Relaxed structures: Fm-3m MgS(100) on Cmc21 Ca3Ti2O7(100)

2 cells of MgS(100) on 1 of Ca3Ti2O7(100), with [010] along [010]; the film is strained by +4.9% and +4.2% in the plane and −2.3% along its normal. The learned potential PET-MAD placed the film on the substrate, for up to three pairs of terminations. DFT then relaxed up to 6 Å on each side of the interface, with the rest of the substrate held and the rest of the film rigid, and the same atoms of each slab alone.

The interface (12 Ca, 14 Mg, 28 O, 14 S and 8 Ti atoms), relaxed in r2SCAN+rVV10:
76
Lattice="5.3996 0 0 0 5.4357 0 0 0 48" pbc="T T F"
O 3.705 0.065 6.597
O 1.698 2.784 6.596
Ca 1.457 0.459 6.808
Ca 3.951 3.181 6.808
O 5.151 1.801 8.219
O 0.252 4.52 8.22
Ti 4.054 0.261 8.452
Ti 1.35 2.978 8.451
O 2.455 1.294 8.753
O 2.946 4.013 8.754
Ca 1.363 0.009 10.415
O 4.432 0.291 10.4
Ca 4.04 2.73 10.415
O 0.969 3.008 10.4
O 2.491 1.343 12.024
O 2.909 4.061 12.024
Ti 4.052 0.228 12.319
Ti 1.348 2.946 12.319
O 5.189 1.768 12.557
O 0.211 4.486 12.557
Ca 1.393 0.407 14.031
Ca 4.006 3.125 14.031
O 3.713 0.103 14.225
O 1.687 2.821 14.225
O 1.013 0.103 16.258
O 4.387 2.821 16.258
Ca 4.093 0.407 16.452
Ca 1.306 3.125 16.452
O 2.489 1.768 17.927
O 2.911 4.486 17.927
Ti 1.352 0.228 18.164
Ti 4.048 2.946 18.164
O 5.191 1.343 18.459
O 0.209 4.061 18.459
Ca 4.07 0.008 20.08
O 1.724 0.282 20.084
Ca 1.329 2.727 20.08
O 3.675 3 20.084
O 5.207 1.361 21.74
O 0.189 4.079 21.741
Ti 1.365 0.232 22.025
Ti 4.033 2.949 22.025
O 2.493 1.764 22.205
O 2.903 4.481 22.206
Ca 4.131 0.381 23.636
Ca 1.268 3.1 23.637
O 1.09 0.102 23.935
O 4.306 2.82 23.935
Mg 1.286 0.174 26.048
Mg 4.108 2.891 26.048
S 3.991 0.124 26.231
S 1.401 2.841 26.232
S 1.332 0.135 28.668
Mg 4.034 0.141 28.727
Mg 1.357 2.861 28.728
S 4.06 2.851 28.668
Mg 1.346 0.136 31.23
S 4.045 0.136 31.23
S 1.346 2.854 31.23
Mg 4.045 2.854 31.23
S 1.346 0.136 33.76
Mg 4.045 0.136 33.76
Mg 1.346 2.854 33.76
S 4.045 2.854 33.76
Mg 1.346 0.136 36.291
S 4.045 0.136 36.291
S 1.346 2.854 36.291
Mg 4.045 2.854 36.291
S 1.345 0.132 38.797
S 4.044 2.85 38.797
Mg 4.051 0.139 38.863
Mg 1.351 2.857 38.863
Mg 1.348 0.141 41.251
Mg 4.048 2.858 41.251
S 4.046 0.133 41.423
S 1.346 2.851 41.423

The strained slab of Fm-3m MgS(100) alone (14 Mg and 14 S atoms), relaxed in r2SCAN+rVV10:
28
Lattice="5.3996 0 0 0 5.4357 0 0 0 28.8" pbc="T T F"
S 4.044 0.131 6.738
S 1.344 2.849 6.738
Mg 1.344 0.135 6.909
Mg 4.044 2.853 6.909
Mg 4.045 0.133 9.297
Mg 1.345 2.851 9.297
S 1.344 0.131 9.363
S 4.044 2.849 9.363
Mg 1.344 0.134 11.87
S 4.044 0.134 11.87
S 1.344 2.852 11.87
Mg 4.044 2.852 11.87
S 1.344 0.134 14.4
Mg 4.044 0.134 14.4
Mg 1.344 2.852 14.4
S 4.044 2.852 14.4
Mg 1.344 0.134 16.93
S 4.044 0.134 16.93
S 1.344 2.852 16.93
Mg 4.044 2.852 16.93
S 1.343 0.13 19.437
S 4.043 2.848 19.437
Mg 4.05 0.137 19.502
Mg 1.35 2.855 19.502
Mg 1.346 0.139 21.891
Mg 4.046 2.857 21.891
S 4.044 0.131 22.062
S 1.345 2.849 22.062
